Relaxed structures from a DFT study of the reaction Si-CH3 + HCl → Si-Cl + CH4 of one molecule with one Si-CH3 bond in organosilicate glass (SiCOH) with one methyl group to three Si (modelled as Si30C10O55H30)

They can include metastable forms, forms that only their symmetry keeps from distorting, and reference structures, such as a clean host or a free molecule. Many lattices were held, and may come from another functional. Learned potentials proposed many of the starting structures, and made any amorphous part.

A cell of the film with the gas or its products, at a minimum along the reaction's path (10 C, 1 Cl, 31 H, 55 O and 30 Si atoms), relaxed in r2SCAN+rVV10:
127
Lattice="12.0529 -0.1665 0.149 -0.1665 11.8521 0.194 0.1479 0.1981 12.4905" pbc="T T T"
O 10.334 0.108 0.267
O 3.83 9.178 0.565
C 8.189 9.529 0.565
H 9.236 9.81 0.647
O 4.182 1.102 0.72
H 2.952 3.954 0.685
Si 2.618 1.543 0.8
Si 8.633 5.359 0.797
Cl 11.769 9.052 0.94
H 7.59 10.32 1.022
O 5.62 7.32 1.124
H 8.036 8.615 1.145
O 6.637 1.964 1.19
C 2.397 3.282 1.348
H 1.34 3.571 1.318
O 9.284 2.153 1.504
H 10.038 7.255 1.528
H 2.733 6.379 1.597
Si 10.057 0.756 1.715
Si 5.413 1.072 1.74
O 7.773 4.273 1.655
Si 4.381 8.189 1.736
O 1.835 0.505 1.818
H 0.009 9.887 1.865
Si 7.841 2.711 1.975
C 9.467 6.454 1.998
O 5.784 11.414 2.174
H 2.769 3.429 2.367
C 3.06 7.081 2.37
O 11.423 1.031 2.547
H 10.155 5.846 2.595
H 8.739 6.901 2.684
H 2.188 7.66 2.69
O 8.951 11.582 2.715
Si 0.695 0.45 2.964
O 4.96 9.059 2.995
O 4.894 1.65 3.176
H 3.42 6.499 3.224
H 11.569 7.613 3.311
Si 5.681 10.415 3.453
O 0.114 10.747 3.482
O 7.701 2.435 3.551
O 7.183 10.12 4.003
Si 8.559 10.964 4.154
O 1.203 1.146 4.319
C 11.66 7.874 4.366
H 0.619 7.788 4.552
O 9.737 9.983 4.631
O 4.846 11.205 4.615
Si 4.917 0.971 4.657
Si 11.327 9.642 4.708
H 10.954 7.253 4.929
O 8.543 0.359 4.987
Si 7.742 1.776 5.016
O 3.604 1.424 5.437
O 6.213 1.5 5.478
H 6.347 7.833 5.475
H 1.718 3.927 5.615
Si 2.004 1.48 5.696
O 8.489 2.832 5.962
H 6.941 6.238 5.967
H 5.203 6.578 5.982
C 6.191 7.008 6.177
O 11.819 9.996 6.203
C 1.475 3.121 6.315
H 0.392 3.125 6.479
O 1.707 0.343 6.803
H 12.021 6.712 7.144
H 1.958 3.336 7.274
Si 8.952 3.255 7.441
O 9.752 4.659 7.404
H 0.748 5.452 7.703
Si 11.336 10.127 7.737
C 0.065 6.282 7.907
Si 6.331 7.583 7.916
O 10.544 11.515 7.929
O 9.931 2.105 8.043
O 3.197 10.335 7.985
O 7.763 8.338 8.13
O 10.372 8.893 8.097
O 8.153 0.139 8.261
H 3.74 4.508 8.35
O 5.158 8.655 8.253
Si 1.914 11.272 8.255
O 7.634 3.377 8.363
Si 9.684 0.584 8.541
O 0.619 10.309 8.511
Si 10.487 5.491 8.619
H 0.517 6.918 8.675
O 5.5 11.269 8.763
H 3.138 6.064 8.943
O 6.215 6.311 8.932
Si 9.154 8.24 8.942
Si 4.513 9.989 8.872
O 9.52 6.684 9.144
C 3.629 5.133 9.243
O 2.389 0.355 9.355
Si 6.772 11.876 9.542
O 6.64 1.5 9.945
Si 7.192 3.017 9.883
O 10.643 4.47 9.864
H 2.974 4.604 9.943
Si 5.295 5.439 9.954
O 9.867 0.497 10.148
O 6.018 4.023 10.294
O 9.025 9.028 10.348
O 4.127 9.759 10.418
H 1.457 8.162 10.503
O 0.226 0.345 10.751
O 8.488 3.186 10.845
O 7.177 10.903 10.753
Si 1.827 0.3 10.876
H 2.836 7.168 11.025
Si 9.986 3.747 11.142
O 6.619 8.404 11.234
Si 10.91 0.891 11.314
C 2.157 7.971 11.325
Si 7.804 9.525 11.324
O 5.204 6.227 11.385
O 10.981 2.503 11.462
Si 3.128 9.497 11.67
O 2.24 1.585 11.762
O 2.187 10.82 11.797
Si 6.328 7.106 12.152
H 1.579 7.628 12.185
O 7.723 6.308 12.313
O 9.891 4.793 12.367

A cell of the film with the gas or its products, at a minimum along the reaction's path (10 C, 1 Cl, 31 H, 55 O and 30 Si atoms), relaxed in r2SCAN+rVV10:
127
Lattice="12.0529 -0.1665 0.149 -0.1665 11.8521 0.194 0.1479 0.1981 12.4905" pbc="T T T"
H 0.584 9.945 0.197
O 10.36 0.105 0.29
O 3.839 9.229 0.548
C 8.119 9.56 0.591
H 2.894 3.946 0.666
H 9.163 9.86 0.666
O 4.215 1.143 0.783
Si 2.637 1.526 0.819
Si 8.648 5.371 0.825
Cl 11.686 9.109 0.947
H 7.51 10.354 1.026
O 5.548 7.298 1.144
O 6.651 2.036 1.246
H 7.978 8.659 1.193
C 2.343 3.267 1.326
H 1.279 3.52 1.266
H 10.037 7.315 1.342
O 9.314 2.139 1.533
H 2.627 6.495 1.632
Si 10.095 0.742 1.747
Si 4.353 8.235 1.742
O 1.854 0.47 1.809
Si 5.444 1.125 1.805
O 7.866 4.297 1.768
C 9.536 6.535 1.916
Si 7.892 2.722 2.033
O 5.833 11.47 2.221
H 2.682 3.441 2.352
C 2.978 7.205 2.388
H 10.295 5.978 2.474
O 11.462 1.019 2.57
H 8.864 7.006 2.64
H 2.133 7.836 2.679
O 8.984 11.568 2.74
Si 0.738 0.435 2.99
O 4.972 9.104 2.978
O 4.918 1.674 3.249
H 3.3 6.633 3.264
H 11.702 7.643 3.28
Si 5.715 10.436 3.471
O 7.746 2.395 3.596
O 0.176 10.78 3.61
O 7.211 10.1 4.009
Si 8.599 10.928 4.169
O 1.301 1.211 4.29
C 11.717 7.858 4.348
H 0.651 7.756 4.59
O 9.769 9.933 4.63
O 4.885 11.206 4.65
Si 4.957 0.968 4.719
Si 11.37 9.618 4.723
H 10.974 7.22 4.839
O 8.582 0.309 5.021
Si 7.794 1.731 5.057
O 3.653 1.4 5.527
O 6.265 1.477 5.534
H 6.369 7.851 5.506
Si 2.04 1.488 5.709
H 1.814 3.94 5.676
O 8.562 2.782 5.988
H 6.93 6.243 5.992
H 5.198 6.611 5.991
C 6.191 7.023 6.2
C 1.52 3.126 6.346
O 11.802 9.906 6.257
H 0.43 3.152 6.456
O 1.678 0.337 6.793
H 11.989 6.737 7.157
H 1.96 3.31 7.331
O 9.774 4.639 7.423
Si 8.985 3.231 7.47
H 0.745 5.493 7.716
Si 11.33 10.094 7.778
C 0.049 6.311 7.921
Si 6.322 7.583 7.943
O 3.197 10.338 7.949
O 10.555 11.496 7.954
O 9.958 2.093 8.107
O 7.748 8.342 8.175
O 10.365 8.88 8.191
Si 1.907 11.262 8.236
O 8.168 0.13 8.268
H 3.717 4.533 8.336
O 5.144 8.65 8.285
O 7.644 3.356 8.359
O 0.627 10.299 8.539
Si 9.698 0.563 8.571
Si 10.486 5.489 8.637
H 0.492 6.958 8.685
O 5.504 11.281 8.718
Si 4.51 10.012 8.847
H 3.12 6.072 8.979
O 6.199 6.307 8.951
Si 9.133 8.217 8.998
C 3.612 5.131 9.248
O 9.484 6.653 9.163
O 2.41 0.327 9.349
Si 6.772 11.864 9.527
O 6.648 1.482 9.947
Si 7.19 3.004 9.877
O 10.658 4.472 9.883
H 2.959 4.583 9.936
Si 5.28 5.419 9.96
O 9.864 0.458 10.181
O 6.003 4 10.275
H 1.656 8.031 10.394
O 8.992 8.972 10.418
O 4.106 9.841 10.402
O 7.139 10.863 10.726
O 0.237 0.38 10.757
O 8.481 3.189 10.842
Si 1.833 0.292 10.857
Si 9.976 3.748 11.148
H 2.906 7.087 11.236
Si 10.904 0.891 11.335
C 2.217 7.931 11.331
O 6.573 8.377 11.274
O 5.186 6.184 11.403
Si 7.756 9.503 11.352
O 10.965 2.502 11.471
Si 3.145 9.484 11.649
O 2.325 1.525 11.76
O 2.074 10.739 11.777
H 1.498 7.706 12.122
Si 6.289 7.074 12.188
O 9.876 4.793 12.372
O 7.678 6.274 12.374

A cell of the film with the gas or its products, at a minimum along the reaction's path (10 C, 1 Cl, 31 H, 55 O and 30 Si atoms), relaxed in r2SCAN+rVV10:
127
Lattice="12.0529 -0.1665 0.149 -0.1665 11.8521 0.194 0.1479 0.1981 12.4905" pbc="T T T"
O 10.35 0.235 0.198
H 2.887 4.139 0.528
O 3.817 9.275 0.521
C 8.296 9.653 0.569
H 9.372 9.806 0.647
O 4.234 1.352 0.651
Si 8.78 5.576 0.702
Si 2.65 1.72 0.756
H 10.213 7.536 1.026
H 7.806 10.53 0.997
O 6.651 2.329 1.129
O 5.678 7.487 1.112
C 2.361 3.473 1.222
H 1.293 3.717 1.187
H 8.022 8.79 1.179
O 9.31 2.304 1.401
Si 10.114 0.928 1.636
Si 5.466 1.374 1.673
O 8.006 4.538 1.696
H 2.779 6.55 1.737
C 9.768 6.771 1.667
Si 4.436 8.36 1.716
O 1.942 0.706 1.849
Si 7.924 2.957 1.92
O 5.89 11.73 2.111
H 2.729 3.679 2.233
H 10.583 6.229 2.155
O 11.505 1.241 2.41
H 9.188 7.269 2.449
O 9.215 -0.08 2.506
C 3.184 7.251 2.473
Si 0.735 0.66 2.925
H 10.898 3.942 2.945
H 2.354 7.824 2.896
O 5.037 9.332 2.88
O 4.908 1.926 3.105
H 3.639 6.666 3.279
Si 5.731 10.689 3.356
O 7.753 2.608 3.476
O 0.109 10.988 3.47
C 11.071 4.219 3.987
O 7.212 10.37 3.95
H 12.009 4.775 4.063
Si 8.596 11.185 4.129
Cl 11.686 7.968 4.159
O 1.169 1.371 4.306
H 10.25 4.836 4.353
O 4.848 11.451 4.498
Si 4.915 1.21 4.568
H 11.139 3.31 4.587
O 9.75 10.185 4.644
Si 11.342 9.898 4.663
O 8.575 0.578 4.962
Si 7.751 1.983 4.952
O 3.599 1.636 5.357
O 6.217 1.709 5.397
H 6.386 7.963 5.469
Si 2.008 1.658 5.675
H 1.708 4.104 5.726
O 8.454 3.06 5.899
H 6.993 6.371 5.955
H 5.251 6.697 5.969
C 6.235 7.133 6.167
O 11.852 10.105 6.168
C 1.494 3.262 6.391
H 0.418 3.257 6.599
O 1.761 0.481 6.76
H 11.978 6.798 6.974
H 2.015 3.425 7.34
Si 8.924 3.412 7.391
O 9.732 4.808 7.371
H 0.771 5.62 7.61
Si 11.347 10.255 7.699
C 0.065 6.438 7.775
O 9.882 2.218 7.941
Si 6.364 7.704 7.907
O 3.226 10.458 7.934
O 10.523 11.632 7.855
O 7.794 8.459 8.136
O 10.4 9.016 8.075
O 8.121 0.231 8.243
O 5.188 8.774 8.236
Si 1.946 11.398 8.211
O 7.607 3.51 8.319
H 3.696 4.776 8.344
Si 9.657 0.702 8.467
H 0.512 7.141 8.485
O 0.633 10.46 8.465
Si 10.52 5.63 8.554
O 6.242 6.436 8.926
Si 9.192 8.363 8.933
Si 4.486 10.062 8.883
O 5.469 11.35 8.909
H 3.133 6.277 9.094
O 9.569 6.809 9.145
O 2.429 0.436 9.344
C 3.631 5.322 9.291
Si 6.949 0.142 9.384
O 10.723 4.575 9.767
O 6.664 1.636 9.941
Si 7.205 3.157 9.851
H 3.003 4.739 9.973
Si 5.32 5.584 9.962
O 9.878 0.644 10.07
O 6.035 4.16 10.29
O 9.077 9.162 10.336
O 3.968 9.706 10.368
O 0.228 0.456 10.672
H 1.316 8.136 10.658
Si 1.822 0.387 10.849
O 8.535 3.336 10.764
O 7.261 11.069 10.802
Si 10.041 3.877 11.047
Si 10.922 1.017 11.24
O 6.667 8.574 11.234
Si 7.876 9.669 11.33
O 11.018 2.626 11.391
O 5.25 6.384 11.387
H 2.532 7.146 11.491
C 1.945 8.068 11.552
O 2.241 1.66 11.743
Si 3.03 9.549 11.682
O 2.103 10.885 11.793
Si 6.379 7.265 12.141
O 9.963 4.944 12.249
O 7.774 6.461 12.277
H 1.281 7.996 12.42

A cell of the film after the reaction, with the volatile product taken out (9 C, 1 Cl, 27 H, 55 O and 30 Si atoms), relaxed in r2SCAN+rVV10:
122
Lattice="12.0529 -0.1665 0.149 -0.1665 11.8521 0.194 0.1479 0.1981 12.4905" pbc="T T T"
O 10.411 0.25 0.23
H 2.93 4.144 0.545
O 3.819 9.306 0.52
C 8.358 9.637 0.535
H 9.435 9.801 0.578
O 4.235 1.325 0.667
Si 2.66 1.725 0.728
Si 8.745 5.56 0.744
H 7.874 10.495 1.006
O 6.661 2.258 1.144
O 5.676 7.516 1.108
H 8.118 8.753 1.129
C 2.392 3.473 1.224
H 1.328 3.731 1.189
H 10.274 7.426 1.248
O 9.317 2.312 1.412
Si 10.12 0.938 1.66
Si 5.463 1.325 1.691
O 7.932 4.504 1.686
H 2.776 6.545 1.652
Si 4.418 8.366 1.709
O 1.894 0.7 1.767
C 9.706 6.686 1.817
Si 7.913 2.925 1.931
O 5.866 11.675 2.121
H 2.76 3.655 2.239
H 10.419 6.083 2.387
C 3.155 7.236 2.411
O 9.194 -0.078 2.493
O 11.484 1.26 2.478
H 9.075 7.213 2.539
H 2.308 7.797 2.817
Si 0.742 0.652 2.902
O 4.998 9.302 2.914
O 4.923 1.885 3.127
H 3.588 6.641 3.221
Si 5.723 10.649 3.378
O 0.119 10.977 3.438
O 7.772 2.587 3.494
O 7.215 10.329 3.939
Si 8.596 11.153 4.109
Cl 11.744 7.963 4.186
O 1.259 1.339 4.262
O 4.873 11.424 4.538
Si 4.947 1.185 4.598
Si 11.354 9.897 4.642
O 9.757 10.145 4.589
O 8.588 0.533 4.961
Si 7.785 1.95 4.966
O 3.645 1.627 5.401
O 6.252 1.688 5.419
H 6.337 7.943 5.439
H 1.72 4.096 5.618
Si 2.042 1.654 5.654
O 8.515 3.013 5.913
H 6.974 6.367 5.938
H 5.228 6.665 5.969
C 6.207 7.12 6.149
O 11.837 10.162 6.147
C 1.494 3.276 6.306
H 0.413 3.265 6.483
O 1.756 0.494 6.745
H 11.979 6.816 6.998
H 1.986 3.479 7.263
Si 8.936 3.403 7.412
O 9.732 4.806 7.393
H 0.756 5.615 7.612
Si 11.343 10.275 7.684
C 0.062 6.44 7.79
Si 6.356 7.713 7.88
O 3.229 10.466 7.921
O 10.518 11.644 7.886
O 9.891 2.23 8.013
O 10.4 9.023 8.03
O 7.792 8.463 8.08
O 5.191 8.792 8.215
Si 1.948 11.407 8.191
O 8.121 0.248 8.276
O 7.597 3.503 8.309
H 3.677 4.811 8.346
O 0.635 10.467 8.444
Si 9.658 0.707 8.513
H 0.521 7.126 8.509
Si 10.511 5.646 8.568
O 6.239 6.458 8.917
Si 9.183 8.386 8.889
Si 4.487 10.073 8.874
O 5.467 11.362 8.912
H 3.126 6.317 9.097
O 9.559 6.837 9.133
O 2.438 0.453 9.314
C 3.62 5.359 9.292
Si 6.936 0.16 9.404
Si 7.19 3.173 9.847
O 10.709 4.617 9.802
O 6.643 1.655 9.953
H 2.994 4.779 9.978
Si 5.314 5.611 9.955
O 9.878 0.628 10.116
O 6.019 4.18 10.273
O 9.059 9.215 10.273
O 3.97 9.708 10.358
O 0.251 0.511 10.665
H 1.306 8.181 10.662
Si 1.846 0.425 10.823
O 8.516 3.363 10.764
O 7.238 11.093 10.831
Si 10.02 3.901 11.067
O 6.681 8.586 11.225
Si 10.936 1.038 11.261
Si 7.883 9.688 11.312
O 10.996 2.648 11.403
O 5.259 6.403 11.385
H 2.512 7.181 11.497
C 1.934 8.109 11.556
O 2.296 1.706 11.692
Si 3.035 9.579 11.678
O 2.123 10.927 11.776
Si 6.385 7.287 12.142
O 9.94 4.951 12.285
O 7.781 6.488 12.305
H 1.27 8.045 12.425

A cell of the film after the reaction, with the volatile product taken out (9 C, 1 Cl, 27 H, 55 O and 30 Si atoms), relaxed in r2SCAN+rVV10:
122
Lattice="12.0529 -0.1665 0.149 -0.1665 11.8521 0.194 0.1479 0.1981 12.4905" pbc="T T T"
O 10.252 0.112 0.139
C 8.225 9.492 0.438
H 2.824 3.996 0.455
O 3.659 9.156 0.453
H 9.299 9.682 0.479
O 4.091 1.181 0.571
Si 2.517 1.586 0.654
Si 8.607 5.419 0.657
H 7.721 10.329 0.925
O 5.546 7.389 1.021
H 8.011 8.593 1.019
O 6.518 2.116 1.053
C 2.268 3.341 1.134
H 1.209 3.617 1.084
H 10.126 7.296 1.159
O 9.173 2.176 1.326
Si 9.974 0.8 1.572
Si 5.319 1.182 1.597
O 7.787 4.366 1.597
H 2.646 6.391 1.572
Si 4.279 8.219 1.633
O 1.767 0.573 1.716
C 9.576 6.541 1.727
Si 7.767 2.787 1.843
O 5.72 11.531 2.031
H 2.628 3.527 2.151
H 10.307 5.937 2.275
C 3.04 7.064 2.339
O 11.343 1.118 2.38
H 8.954 7.051 2.469
O 8.882 11.637 2.602
Si 0.595 0.517 2.827
H 2.202 7.606 2.786
O 4.852 9.16 2.837
O 4.779 1.746 3.031
H 3.503 6.45 3.118
Si 5.577 10.51 3.292
O -0.028 10.838 3.349
O 7.623 2.449 3.405
O 7.07 10.189 3.853
Si 8.449 11.017 4.025
Cl 11.594 7.826 4.105
O 1.078 1.203 4.2
Si 4.795 1.051 4.504
O 9.613 10.012 4.508
O 4.728 11.289 4.45
Si 11.209 9.762 4.557
O 8.432 0.396 4.876
Si 7.631 1.815 4.879
O 3.485 1.492 5.295
O 6.096 1.559 5.33
H 6.144 7.818 5.364
Si 1.887 1.517 5.577
H 1.577 3.961 5.556
O 8.362 2.876 5.826
H 6.779 6.234 5.838
H 5.035 6.546 5.906
C 6.022 6.991 6.07
O 11.698 10.033 6.059
C 1.346 3.138 6.238
H 0.264 3.128 6.407
O 1.621 0.359 6.676
H 11.85 6.649 6.897
H 1.832 3.334 7.199
Si 8.79 3.266 7.324
O 9.594 4.665 7.3
H 0.634 5.488 7.573
Si 11.196 10.137 7.594
Si 6.203 7.575 7.801
O 10.368 11.505 7.794
O 9.74 2.09 7.923
C 11.975 6.14 7.857
O 10.253 8.882 7.929
O 3.076 10.319 7.855
O 7.644 8.319 7.983
Si 1.799 11.266 8.12
O 7.971 0.105 8.182
O 7.454 3.375 8.223
O 5.046 8.655 8.154
H 3.527 4.704 8.259
Si 9.507 0.566 8.422
H 0.353 7.024 8.414
O 0.482 10.329 8.362
Si 10.369 5.508 8.478
O 6.097 6.318 8.836
Si 9.038 8.246 8.791
Si 4.339 9.937 8.806
O 5.315 11.23 8.829
H 2.982 6.195 9.043
O 9.414 6.698 9.039
O 2.288 0.307 9.247
C 3.475 5.233 9.217
Si 6.624 11.874 9.508
O 10.564 4.48 9.713
Si 7.047 3.038 9.759
O 6.505 1.518 9.862
H 2.85 4.642 9.895
Si 5.172 5.473 9.876
O 9.723 0.489 10.025
O 5.874 4.039 10.189
O 8.916 9.08 10.172
O 3.83 9.582 10.295
H 1.166 8.04 10.569
O 12.146 0.19 10.728
O 8.372 3.227 10.678
O 7.093 10.952 10.739
Si 1.687 0.275 10.753
Si 9.878 3.761 10.978
O 6.544 8.445 11.132
Si 10.782 0.894 11.17
Si 7.745 9.549 11.217
O 10.852 2.505 11.307
O 5.122 6.263 11.307
H 2.371 7.036 11.4
C 1.791 7.961 11.465
O 2.123 1.555 11.631
Si 2.884 9.435 11.606
O 1.963 10.777 11.707
Si 6.25 7.151 12.057
O 9.801 4.808 12.198
O 7.645 6.351 12.219
H 1.122 7.887 12.329

A cell of the film with the gas or its products, at a minimum along the reaction's path (10 C, 1 Cl, 31 H, 55 O and 30 Si atoms), relaxed in r2SCAN+rVV10:
127
Lattice="11.9381 -0.1924 -0.2767 -0.1928 12.2302 -0.2485 -0.2786 -0.251 11.684" pbc="T T T"
C 9.142 9.674 -0.151
Si 3.568 7.622 -0.135
O 5.833 3.026 0.039
O 3.011 9.14 -0.034
O 1.278 11.077 0.049
O 3.4 4.109 0.137
O 0.806 4.503 0.163
O 2.413 6.564 0.244
H 0.194 1.545 0.289
Si 7.445 10.182 0.319
Si 4.272 2.763 0.383
O 10.352 5 0.741
H 9.779 9.688 0.735
Si 2.22 5.031 0.768
O 4.82 7.381 0.84
O 7.755 4.606 0.889
O 7.448 11.599 1.139
C 0.621 1.393 1.283
O 6.812 9.068 1.321
H 1.51 2.022 1.365
Si 0.866 11.878 1.389
H 11.839 1.559 1.748
Si 9.142 4.563 1.734
H 9.478 2.117 1.769
O 11.562 10.866 1.787
O 4.183 2.438 1.993
H -0.158 7.881 1.991
Si 5.792 7.995 1.95
H 1.466 8.486 2.364
C 9.473 2.929 2.506
O 2.07 11.844 2.514
O 6.519 1.405 2.623
C 2.213 4.973 2.608
O 6.623 6.787 2.595
Si 6.882 -0.157 2.724
O 5.295 11.255 2.695
C 0.451 8.367 2.762
O 8.993 5.684 2.912
H 10.444 2.939 3.014
H 2.068 3.951 2.973
H 3.163 5.343 3.013
H 1.409 5.598 3.011
Si 11.67 9.785 3
O 4.879 8.681 3.103
Si 5.282 2.297 3.16
H 8.711 2.688 3.253
O 5.896 3.733 3.592
H 0.514 7.702 3.631
O 10.164 9.623 3.552
Si 7.792 6.475 3.653
Si 4.855 10.135 3.791
O 7.62 11.82 3.782
Si 2.111 11.418 4.081
O 8.363 7.839 4.275
O 3.368 10.431 4.329
O 0.702 10.675 4.429
O 4.633 1.643 4.49
Si 9.396 8.952 4.796
O 7.15 5.627 4.874
O 5.94 10.189 5.002
Si 6.28 4.288 5.064
H 10.255 5.208 5.186
Si 7.313 11.058 5.177
O 2.453 0.466 5.318
H 11.585 11.775 5.441
O 8.547 10.098 5.546
Si 3.757 1.29 5.805
O 7.203 3.167 5.833
O 10.493 8.32 5.78
O 4.899 4.6 5.867
C 10.189 5.489 6.242
Cl 11.052 0.428 6.29
H 9.131 5.577 6.509
O 0.738 7.096 6.515
O 7.275 -0.121 6.625
O 3.315 2.629 6.596
Si 11.073 7.055 6.602
O 4.643 0.355 6.785
H 10.612 4.67 6.834
Si 3.755 4.147 6.936
O 2.426 5.072 6.896
Si 7.416 3.033 7.443
H 7.419 9.007 7.369
Si 1.901 6.498 7.474
O 3.197 7.48 7.532
Si 6.056 0.365 7.578
O 6.387 1.896 7.999
O 8.897 2.697 8.005
O 7.021 4.499 8.002
O 10.949 7.441 8.184
H 8.493 10.043 8.313
O 4.418 4.299 8.418
O 5.632 6.662 8.357
C 7.636 9.369 8.377
H 2.199 9.644 8.391
Si 4.371 7.65 8.638
O 5.783 11.625 8.611
O 4.847 9.177 8.66
Si 5.777 5.116 8.821
H 1.169 11.001 8.852
O 1.232 6.386 8.964
H 7.933 8.494 8.964
Si 6.116 10.101 9.105
C 2.014 10.38 9.177
H 2.893 11.025 9.243
H 8.738 0.103 9.54
H 10.481 0.397 9.458
Si 9.182 2.484 9.621
Si -0.022 7.172 9.68
C 9.553 0.716 9.943
H 3.64 1.349 9.98
O 3.78 7.134 10.04
O 10.386 3.461 10.099
O 7.826 2.912 10.415
O 6.109 4.959 10.392
O 11.109 5.987 10.376
O 0.419 8.477 10.521
O 6.178 10.122 10.726
Si 1.547 9.632 10.79
H 9.32 10.088 10.793
H 9.623 0.512 11.017
C 3.431 1.111 11.03
H 2.366 0.892 11.116
Si 11.003 4.558 11.117
H 8.868 8.407 11.126
H 3.996 0.206 11.284
Si 6.746 3.749 11.278

A cell of the film with the gas or its products, at a minimum along the reaction's path (10 C, 1 Cl, 31 H, 55 O and 30 Si atoms), relaxed in r2SCAN+rVV10:
127
Lattice="11.9381 -0.1924 -0.2767 -0.1928 12.2302 -0.2485 -0.2786 -0.251 11.684" pbc="T T T"
O 5.69 3.041 -0.162
O 2.805 9.144 -0.247
C 4.356 11.769 -0.179
C 9.132 9.452 -0.101
O 1.068 11.075 -0.102
H 5.406 0.213 0.021
H 11.859 1.341 0.031
O 0.759 4.446 -0.031
Si 4.11 2.939 0.196
O 2.141 6.654 0.153
Si 7.453 10.126 0.19
H 4.654 10.816 0.244
O 3.422 4.41 0.268
O 10.298 4.87 0.615
H 3.773 -0.036 0.701
O 7.68 4.53 0.734
Si 2.041 5.127 0.72
O 4.547 7.404 0.811
H 9.587 9.142 0.842
O 7.44 11.522 1.049
H 1.416 1.981 1.135
O 6.586 9.056 1.054
C 0.506 1.383 1.219
Si 0.732 11.859 1.287
H 11.702 7.671 1.477
Si 9.054 4.515 1.601
O 4.062 2.368 1.743
O 11.436 10.849 1.682
H 9.382 2.075 1.751
Si 5.652 7.991 1.807
H -0.064 1.775 2.067
H 1.382 8.461 2.16
Si 6.635 12.047 2.341
O 6.409 1.363 2.428
O 6.548 6.781 2.361
O 1.965 11.777 2.377
C 9.35 2.915 2.455
C 1.826 5.041 2.546
C 0.364 8.329 2.543
O 5.261 11.22 2.613
O 8.907 5.699 2.721
Si 5.146 2.244 2.934
H 1.927 4.002 2.881
H 0.838 5.4 2.852
Si 11.587 9.724 2.854
H 10.303 2.944 2.994
H 2.585 5.637 3.066
O 4.867 8.659 3.057
H 8.561 2.702 3.183
O 5.744 3.681 3.4
H 0.428 7.635 3.39
O 10.082 9.515 3.39
Si 7.684 6.466 3.457
Si 4.81 10.123 3.718
O 7.562 11.856 3.661
Si 2.016 11.356 3.957
O 8.214 7.827 4.132
O 3.311 10.417 4.215
O 4.468 1.601 4.256
O 0.643 10.556 4.277
O 7.026 5.58 4.642
Si 9.295 8.906 4.648
Si 6.146 4.253 4.863
O 5.894 10.207 4.929
H 10.221 5.169 4.968
Si 7.272 11.078 5.05
O 2.344 0.42 5.182
O 8.516 10.116 5.379
Si 3.655 1.267 5.615
O 10.359 8.245 5.645
O 7.069 3.145 5.659
O 4.784 4.595 5.689
C 10.118 5.413 6.03
H 9.05 5.482 6.262
O 3.226 2.615 6.409
O 0.638 7.067 6.407
O 7.256 -0.087 6.489
Si 10.963 6.986 6.453
O 4.599 0.359 6.569
H 10.529 4.58 6.611
Si 3.663 4.131 6.78
O 2.339 5.068 6.798
H 7.221 8.875 7.069
Si 7.306 3.03 7.271
Si 5.987 0.361 7.404
Si 1.803 6.495 7.378
O 3.088 7.485 7.463
O 8.79 2.695 7.835
O 6.929 4.506 7.818
O 6.289 1.892 7.851
O 10.788 7.336 8.041
H 8.393 9.867 7.961
C 7.499 9.245 8.058
O 5.508 6.654 8.244
O 4.348 4.262 8.258
O 5.707 11.575 8.399
Si 4.255 7.635 8.581
Si 5.693 5.103 8.665
H 7.768 8.367 8.657
O 4.755 9.151 8.684
O 1.118 6.384 8.866
Si 6.09 10.065 8.902
Cl 1.751 10.338 8.851
H 8.637 0.034 9.269
H 10.381 0.346 9.273
Si 9.07 2.424 9.443
Si -0.188 7.109 9.55
C 9.426 0.644 9.72
H 3.651 1.211 9.927
H 2.439 2.503 9.93
O 10.302 3.353 9.957
O 3.667 7.066 9.971
O 6.061 4.948 10.228
O 10.97 5.895 10.235
O 7.723 2.855 10.251
O 0.163 8.441 10.414
O 6.428 10.167 10.475
H 3.707 11.357 10.494
C 2.944 1.758 10.555
Si 1.274 9.59 10.682
H 9.452 0.412 10.79
H 2.192 1.047 10.9
H 8.785 8.319 10.936
Si 10.92 4.456 10.967
Si 6.657 3.715 11.111
H 9.524 9.92 11.105
Si 3.089 7.369 11.436
